Relaxed surfaces of SrCoAl4 (Pmma)

Miller indices refer to the conventional cell with roughly a = 7.8 Å, b = 4.1 Å, c = 7.3 Å. A slab's termination, or an adsorbate's site, needn't be the most stable one. Unless it was free, the lattice is the bulk crystal's, which may come from another functional.

A (001) slab (16 Al, 4 Co and 4 Sr atoms), relaxed in r2SCAN:
24
Lattice="3.9718 0 0 0 7.7816 0 0 0 28.5972" pbc="T T F"
Sr 0 1.945 7.744
Al 1.986 4.496 8.712
Al 1.986 7.177 8.712
Co 0 5.836 9.375
Al 1.986 1.945 10.278
Al 0 3.919 10.641
Al 0 7.754 10.641
Al 1.986 5.836 11.026
Co 0 1.945 11.795
Al 1.986 0.561 12.579
Al 1.986 3.33 12.579
Sr 0 5.836 13.631
Sr 0 1.945 14.966
Al 1.986 4.451 16.018
Al 1.986 7.221 16.018
Co 0 5.836 16.802
Al 1.986 1.945 17.571
Al 0 0.028 17.956
Al 0 3.863 17.956
Al 1.986 5.836 18.319
Co 0 1.945 19.222
Al 1.986 0.605 19.885
Al 1.986 3.286 19.885
Sr 0 5.836 20.853

A (102) slab (64 Al, 16 Co and 16 Sr atoms), relaxed in r2SCAN:
96
Lattice="3.9718 0 0 0 34.3978 0 0 0 28.6482" pbc="T T F"
Al 0 30.97 7.851
Al 1.986 9.063 8.005
Al 1.986 26.061 7.987
Al 1.986 28.889 8.247
Al 1.986 11.996 8.465
Sr 0 3.782 9.046
Al 1.986 6.592 8.981
Al 1.986 23.587 9.032
Co 0 8.087 9.082
Co 0 25.053 9.106
Sr 0 20.791 9.18
Sr 0 33.907 9.337
Al 0 10.377 9.354
Al 0 27.329 9.369
Sr 0 16.595 9.596
Co 0 29.584 9.696
Co 0 12.63 9.795
Al 1.986 31.143 9.761
Al 1.986 14.01 10.125
Al 1.986 8.713 10.613
Al 1.986 25.731 10.607
Al 1.986 1.765 10.916
Al 1.986 28.667 10.91
Al 0 6.778 10.969
Al 0 23.81 11.027
Al 1.986 11.555 11.1
Al 1.986 18.86 11.14
Al 1.986 4.794 11.366
Al 1.986 21.862 11.493
Al 1.986 33.676 12.142
Co 0 0.833 12.238
Al 1.986 16.417 12.374
Al 0 3.125 12.464
Co 0 17.948 12.469
Sr 0 30.982 12.497
Al 0 20.236 12.653
Co 0 5.4 12.791
Sr 0 13.761 12.752
Al 1.986 6.975 12.946
Co 0 22.519 12.912
Sr 0 26.842 12.917
Sr 0 9.666 12.995
Al 1.986 24.099 13.009
Al 1.986 1.526 13.619
Al 1.986 18.667 13.859
Al 1.986 4.475 14.024
Al 1.986 21.615 14.15
Al 0 34.015 14.198
Al 0 16.771 14.45
Al 1.986 29.171 14.498
Al 1.986 11.914 14.625
Al 1.986 32.119 14.789
Al 1.986 14.862 15.029
Al 1.986 26.687 15.64
Sr 0 6.723 15.653
Al 1.986 9.413 15.703
Sr 0 23.945 15.731
Co 0 28.267 15.737
Sr 0 2.628 15.896
Co 0 10.989 15.857
Al 0 30.55 15.995
Al 0 13.264 16.184
Sr 0 19.804 16.151
Co 0 32.838 16.179
Al 1.986 34.369 16.275
Co 0 15.555 16.411
Al 1.986 17.11 16.506
Al 1.986 28.925 17.156
Al 1.986 11.594 17.282
Al 1.986 4.834 17.548
Al 1.986 31.926 17.508
Al 0 26.976 17.622
Al 0 9.611 17.679
Al 1.986 14.624 17.732
Al 1.986 22.119 17.738
Al 1.986 7.676 18.035
Al 1.986 25.056 18.041
Al 1.986 2.379 18.523
Co 0 3.759 18.853
Al 1.986 19.643 18.888
Co 0 21.202 18.952
Sr 0 34.192 19.052
Al 0 6.011 19.294
Sr 0 16.879 19.312
Al 0 23.458 19.279
Co 0 25.733 19.543
Sr 0 29.995 19.469
Co 0 8.302 19.566
Sr 0 12.607 19.602
Al 1.986 27.199 19.616
Al 1.986 9.797 19.667
Al 1.986 4.393 20.183
Al 1.986 21.898 20.401
Al 1.986 7.326 20.643
Al 1.986 24.725 20.661
Al 0 19.817 20.797
